Relaxed structures from a DFT study of I on W's site in W (Im-3m)

They can include metastable forms and reference structures, such as a clean host or a free molecule. Learned potentials proposed many of the starting structures, and made any amorphous part.

A periodic cell (IW215), relaxed in r2SCAN:
216
Lattice="-9.507 9.507 9.507 9.507 -9.507 9.507 9.507 9.507 -9.507" pbc="T T T"
W 7.896 7.896 -7.896
W 6.34 6.34 -6.34
W 9.507 6.334 -6.334
W 6.334 9.507 -6.334
W 4.753 4.753 -4.753
W 7.924 4.754 -4.754
W 11.09 4.754 -4.754
W 4.754 7.924 -4.754
W 4.754 11.09 -4.754
W 7.919 7.919 -4.741
W 3.167 3.167 -3.167
W 6.336 3.17 -3.17
W 9.507 3.169 -3.169
W 12.678 3.17 -3.17
W 3.17 6.336 -3.17
W 6.337 6.337 -3.171
W 9.507 6.336 -3.166
W 3.169 9.507 -3.169
W 6.336 9.507 -3.166
W 3.17 12.678 -3.17
W 1.611 1.611 -1.611
W 4.766 1.588 -1.588
W 7.923 1.585 -1.585
W 11.09 1.585 -1.585
W 14.248 1.588 -1.588
W 1.588 4.766 -1.588
W 4.753 4.753 -1.583
W 7.922 4.753 -1.585
W 11.092 4.753 -1.585
W 1.585 7.923 -1.585
W 4.753 7.922 -1.585
W 7.922 7.922 -1.584
W 1.585 11.09 -1.585
W 4.753 11.092 -1.585
W 1.588 14.248 -1.588
I 0 0 0
W 3.222 0 0
W 6.339 0 0
W 9.507 0 0
W 12.675 0 0
W 15.792 0 0
W 0 3.222 0
W 3.173 3.173 0
W 6.341 3.171 0
W 9.507 3.169 0
W 12.673 3.171 0
W 0 6.339 0
W 3.171 6.341 0
W 6.338 6.338 0
W 9.507 6.338 0
W 0 9.507 0
W 3.169 9.507 0
W 6.338 9.507 0
W 0 12.675 0
W 3.171 12.673 0
W 0 15.792 0
W 1.611 -1.611 1.611
W 4.766 -1.588 1.588
W 7.923 -1.585 1.585
W 11.09 -1.585 1.585
W 14.248 -1.588 1.588
W -1.611 1.611 1.611
W 1.611 1.611 1.611
W 4.766 1.588 1.588
W 7.923 1.585 1.585
W 11.09 1.585 1.585
W 14.248 1.588 1.588
W -1.588 4.766 1.588
W 1.588 4.766 1.588
W 4.753 4.753 1.583
W 7.922 4.753 1.585
W 11.092 4.753 1.585
W -1.585 7.923 1.585
W 1.585 7.923 1.585
W 4.753 7.922 1.585
W 7.922 7.922 1.584
W -1.585 11.09 1.585
W 1.585 11.09 1.585
W 4.753 11.092 1.585
W -1.588 14.248 1.588
W 1.588 14.248 1.588
W 3.167 -3.167 3.167
W 6.336 -3.17 3.17
W 9.507 -3.169 3.169
W 12.678 -3.17 3.17
W 0 0 3.222
W 3.173 0 3.173
W 6.341 0 3.171
W 9.507 0 3.169
W 12.673 0 3.171
W -3.167 3.167 3.167
W 0 3.173 3.173
W 3.167 3.167 3.167
W 6.336 3.17 3.17
W 9.507 3.169 3.169
W 12.678 3.17 3.17
W -3.17 6.336 3.17
W 0 6.341 3.171
W 3.17 6.336 3.17
W 6.337 6.337 3.171
W 9.507 6.336 3.166
W -3.169 9.507 3.169
W 0 9.507 3.169
W 3.169 9.507 3.169
W 6.336 9.507 3.166
W -3.17 12.678 3.17
W 0 12.673 3.171
W 3.17 12.678 3.17
W 7.919 7.919 4.741
W 4.753 -4.753 4.753
W 7.924 -4.754 4.754
W 11.09 -4.754 4.754
W 1.588 -1.588 4.766
W 4.753 -1.583 4.753
W 7.922 -1.585 4.753
W 11.092 -1.585 4.753
W -1.588 1.588 4.766
W 1.588 1.588 4.766
W 4.753 1.583 4.753
W 7.922 1.585 4.753
W 11.092 1.585 4.753
W -4.753 4.753 4.753
W -1.583 4.753 4.753
W 1.583 4.753 4.753
W 4.753 4.753 4.753
W 7.924 4.754 4.754
W 11.09 4.754 4.754
W -4.754 7.924 4.754
W -1.585 7.922 4.753
W 1.585 7.922 4.753
W 4.754 7.924 4.754
W -4.754 11.09 4.754
W -1.585 11.092 4.753
W 1.585 11.092 4.753
W 4.754 11.09 4.754
W 6.34 -6.34 6.34
W 9.507 -6.334 6.334
W 3.17 -3.17 6.336
W 6.337 -3.171 6.337
W 9.507 -3.166 6.336
W 0 0 6.339
W 3.171 0 6.341
W 6.338 0 6.338
W 9.507 0 6.338
W -3.17 3.17 6.336
W 0 3.171 6.341
W 3.17 3.17 6.336
W 6.337 3.171 6.337
W 9.507 3.166 6.336
W -6.34 6.34 6.34
W -3.171 6.337 6.337
W 0 6.338 6.338
W 3.171 6.337 6.337
W 6.34 6.34 6.34
W 9.507 6.334 6.334
W -6.334 9.507 6.334
W -3.166 9.507 6.336
W 0 9.507 6.338
W 3.166 9.507 6.336
W 6.334 9.507 6.334
W 7.896 -7.896 7.896
W 4.754 -4.754 7.924
W 7.919 -4.741 7.919
W 1.585 -1.585 7.923
W 4.753 -1.585 7.922
W 7.922 -1.584 7.922
W -1.585 1.585 7.923
W 1.585 1.585 7.923
W 4.753 1.585 7.922
W 7.922 1.584 7.922
W 7.919 4.741 7.919
W -4.754 4.754 7.924
W -1.585 4.753 7.922
W 1.585 4.753 7.922
W 4.754 4.754 7.924
W -7.896 7.896 7.896
W -4.741 7.919 7.919
W -1.584 7.922 7.922
W 1.584 7.922 7.922
W 4.741 7.919 7.919
W 7.896 7.896 7.896
W 6.334 -6.334 9.507
W 3.169 -3.169 9.507
W 6.336 -3.166 9.507
W 0 0 9.507
W 3.169 0 9.507
W 6.338 0 9.507
W -3.169 3.169 9.507
W 0 3.169 9.507
W 3.169 3.169 9.507
W 6.336 3.166 9.507
W -6.334 6.334 9.507
W -3.166 6.336 9.507
W 0 6.338 9.507
W 3.166 6.336 9.507
W 6.334 6.334 9.507
W 4.754 -4.754 11.09
W 1.585 -1.585 11.09
W 4.753 -1.585 11.092
W -1.585 1.585 11.09
W 1.585 1.585 11.09
W 4.753 1.585 11.092
W -4.754 4.754 11.09
W -1.585 4.753 11.092
W 1.585 4.753 11.092
W 4.754 4.754 11.09
W 3.17 -3.17 12.678
W 0 0 12.675
W 3.171 0 12.673
W -3.17 3.17 12.678
W 0 3.171 12.673
W 3.17 3.17 12.678
W 1.588 -1.588 14.248
W -1.588 1.588 14.248
W 1.588 1.588 14.248
W 0 0 15.792
